Relaxed surfaces of TiGa5Ru4 (P-3m1)

Miller indices refer to the conventional cell with roughly a = 4.3 Å, c = 10.2 Å. A slab's termination, or an adsorbate's site, needn't be the most stable one. Unless it was free, the lattice is the bulk crystal's, which may come from another functional.

A (0001) slab (10 Ga, 8 Ru and 2 Ti atoms), relaxed in r2SCAN with the first 10 atoms held:
20
Lattice="4.2118 0 0 -2.1059 3.6475 0 0 0 33.561" pbc="T T F"
Ga 0 2.432 12.431
Ru 2.106 1.216 13.4
Ti 0 0 14.23
Ru 0 2.432 15.061
Ga 2.106 1.216 16.03
Ga 0 2.432 17.531
Ru 2.106 1.216 18.568
Ga 0 0 19.321
Ru 0 2.432 20.074
Ga 2.106 1.216 21.111
Ga 0 2.432 7.356
Ru 2.106 1.216 8.426
Ga 0 0 9.138
Ru 0 2.432 9.925
Ga 2.106 1.216 10.926
Ga 0 2.432 22.603
Ru 2.106 1.216 23.556
Ti 0 0 24.845
Ru 0 2.432 25.133
Ga 2.106 1.216 26.199

A (10-10) slab (15 Ga, 12 Ru and 3 Ti atoms), relaxed in r2SCAN with the first 10 atoms held:
30
Lattice="4.2118 0 0 0 10.1813 0 0 0 24.4268" pbc="T T F"
Ru 0 0.831 10.998
Ga 0 3.301 10.998
Ru 0 5.844 10.998
Ga 0 8.382 10.998
Ga 2.106 1.799 12.213
Ru 2.106 4.337 12.213
Ga 2.106 6.88 12.213
Ru 2.106 9.351 12.213
Ti 0 0 13.429
Ga 0 5.091 13.429
Ru 2.106 0.622 7.523
Ga 2.106 3.127 7.53
Ru 2.106 5.706 7.524
Ga 2.106 8.194 7.591
Ru 0 9.46 8.419
Ru 0 4.41 8.451
Ga 0 1.847 8.59
Ga 0 6.94 8.63
Ti 2.106 0.089 9.815
Ga 2.106 5.102 9.835
Ga 2.106 3.294 14.551
Ru 2.106 5.844 14.637
Ru 2.106 0.823 14.745
Ga 2.106 8.363 14.662
Ga 0 6.909 15.815
Ga 0 1.887 15.905
Ru 0 4.383 15.87
Ru 0 9.4 15.88
Ti 2.106 10.11 16.898
Ga 2.106 4.459 17.025

A (11-20) slab (25 Ga, 20 Ru and 5 Ti atoms), relaxed in r2SCAN:
50
Lattice="7.2951 0 0 0 10.1813 0 0 0 23.1236" pbc="T T F"
Ga 0 5.091 7.243
Ga 4.905 1.843 7.341
Ga 2.39 8.339 7.341
Ru 2.448 0.747 7.395
Ru 4.847 9.434 7.395
Ti 0 0 7.481
Ga 2.525 3.266 7.492
Ru 4.895 4.371 7.452
Ru 2.4 5.81 7.452
Ga 4.77 6.916 7.492
Ti 3.648 0 9.401
Ru 6.109 0.85 9.425
Ga 1.247 1.788 9.445
Ga 6.048 8.393 9.445
Ru 1.186 9.332 9.425
Ga 6.083 3.312 9.477
Ru 1.209 4.317 9.456
Ga 3.648 5.091 9.487
Ru 6.086 5.864 9.456
Ga 1.212 6.869 9.477
Ti 0 0 11.562
Ru 2.438 0.802 11.562
Ga 4.855 1.809 11.562
Ga 2.466 3.29 11.562
Ru 4.891 4.35 11.562
Ga 0 5.091 11.562
Ru 2.404 5.832 11.562
Ga 4.829 6.891 11.562
Ga 2.44 8.372 11.562
Ru 4.857 9.379 11.562
Ga 6.083 3.312 13.646
Ga 3.648 5.091 13.637
Ga 1.212 6.869 13.646
Ti 3.648 0 13.723
Ru 6.109 0.85 13.698
Ga 1.247 1.788 13.679
Ru 1.209 4.317 13.668
Ru 6.086 5.864 13.668
Ga 6.048 8.393 13.679
Ru 1.186 9.332 13.698
Ti 0 0 15.642
Ga 2.525 3.266 15.631
Ga 4.77 6.916 15.631
Ru 2.448 0.747 15.729
Ru 4.895 4.371 15.672
Ru 2.4 5.81 15.672
Ru 4.847 9.434 15.729
Ga 4.905 1.843 15.782
Ga 2.39 8.339 15.782
Ga 0 5.091 15.881

A (01-12) slab (20 Ga, 16 Ru and 4 Ti atoms), relaxed in r2SCAN:
40
Lattice="4.2118 0 0 0 12.525 0 0 0 25.4635" pbc="T T F"
Ga 0 9.798 7.657
Ga 2.106 3.745 7.835
Ru 2.106 11.208 7.778
Ru 0 5.046 7.884
Ga 2.106 6.509 8.016
Ti 0 0.049 8.378
Ru 2.106 1.407 8.761
Ru 0 7.629 8.843
Ga 0 2.929 9.246
Ga 2.106 9.221 9.275
Ga 0 5.53 10.338
Ga 2.106 11.742 10.288
Ru 0 0.764 10.704
Ru 2.106 7.098 10.693
Ti 2.106 2.148 11.209
Ga 0 8.406 11.233
Ru 0 3.506 11.785
Ru 2.106 9.703 11.833
Ga 2.106 5.033 12.164
Ga 0 11.284 12.166
Ga 0 1.34 13.299
Ga 2.106 7.615 13.298
Ru 0 9.195 13.631
Ru 2.106 2.868 13.679
Ga 2.106 10.492 14.23
Ti 0 4.225 14.254
Ru 2.106 5.609 14.76
Ru 0 11.801 14.771
Ga 2.106 0.843 15.126
Ga 0 7.157 15.175
Ga 2.106 3.444 16.217
Ga 0 9.677 16.188
Ru 2.106 11.269 16.621
Ru 0 4.966 16.703
Ti 2.106 6.324 17.085
Ga 0 12.389 17.447
Ru 2.106 1.327 17.579
Ga 0 2.628 17.629
Ru 0 7.691 17.686
Ga 2.106 9.1 17.807

A (0001) slab (5 Ga, 4 Ru and 1 Ti atoms), relaxed in RPBE with the first 5 atoms held:
10
Lattice="4.2817 0 0 -2.1409 3.7081 0 0 0 23.5341" pbc="T T F"
Ga 0 2.472 6.09
Ru 2.141 1.236 7.175
Ti 0 0 7.549
Ru 0 2.472 8.765
Ga 2.141 1.236 9.765
Ga 0 2.472 11.282
Ru 2.141 1.236 12.275
Ga 0 0 13.078
Ru 0 2.472 13.834
Ga 2.141 1.236 14.919

A (0001) slab (5 Ga, 4 Ru and 1 Ti atoms), relaxed in RPBE with the first 5 atoms held:
10
Lattice="4.2817 0 0 -2.1409 3.7081 0 0 0 23.5341" pbc="T T F"
Ga 2.141 1.236 6.063
Ru 0 2.472 7.178
Ga 0 0 7.923
Ru 2.141 1.236 8.684
Ga 0 2.472 9.756
Ga 2.141 1.236 11.239
Ru 0 2.472 12.241
Ti 0 0 13.463
Ru 2.141 1.236 13.828
Ga 0 2.472 14.916

A (0001) slab with H added as an adsorbate (15 Ga, 1 H, 12 Ru and 3 Ti atoms), relaxed in RPBE with the first 15 atoms held:
31
Lattice="0 7.4162 0 -6.4226 3.7081 0 0 0 23.5341" pbc="T T F"
Ga -4.282 2.472 6.09
Ga 0 2.472 6.09
Ga -2.141 6.18 6.09
Ru -2.141 1.236 7.175
Ru -4.282 4.944 7.175
Ru 0 4.944 7.175
Ti 0 0 7.549
Ti -2.141 3.708 7.549
Ti -4.282 7.416 7.549
Ru -4.282 2.472 8.765
Ru 0 2.472 8.765
Ru -2.141 6.18 8.765
Ga -2.141 1.236 9.765
Ga -4.282 4.944 9.765
Ga 0 4.944 9.765
Ga -4.264 2.476 11.281
Ga -0.003 2.471 11.301
Ga -2.136 6.16 11.281
Ru -4.317 4.965 12.272
Ru -2.129 8.615 12.267
Ru -6.384 8.653 12.266
Ga -2.15 3.713 12.972
Ga -6.409 3.723 13.146
Ga -4.289 7.396 13.154
Ru -4.253 2.471 13.838
Ru -2.123 6.157 13.838
Ru -0.081 2.516 13.935
Ga -4.203 4.904 14.899
Ga -2.16 8.61 14.912
Ga -6.392 8.693 14.911
H -5.836 5.845 15.452

A (0001) slab (15 Ga, 12 Ru and 3 Ti atoms), relaxed in RPBE with the first 15 atoms held:
30
Lattice="0 7.4162 0 -6.4226 3.7081 0 0 0 23.5341" pbc="T T F"
Ga -4.282 2.472 6.09
Ga 0 2.472 6.09
Ga -2.141 6.18 6.09
Ru -2.141 1.236 7.175
Ru -4.282 4.944 7.175
Ru 0 4.944 7.175
Ti 0 0 7.549
Ti -2.141 3.708 7.549
Ti -4.282 7.416 7.549
Ru -4.282 2.472 8.765
Ru 0 2.472 8.765
Ru -2.141 6.18 8.765
Ga -2.141 1.236 9.765
Ga -4.282 4.944 9.765
Ga 0 4.944 9.765
Ga -4.282 2.475 11.278
Ga -0.003 2.475 11.278
Ga -2.142 6.181 11.278
Ru -2.142 1.237 12.278
Ru -4.287 4.95 12.277
Ru -6.421 8.658 12.278
Ga -0.002 0.004 13.083
Ga -2.143 3.712 13.071
Ga -4.283 7.42 13.083
Ru -4.277 2.48 13.831
Ru -0.007 2.48 13.831
Ru -2.142 6.177 13.831
Ga -4.304 4.962 14.921
Ga -2.145 8.628 14.922
Ga -6.399 8.669 14.922
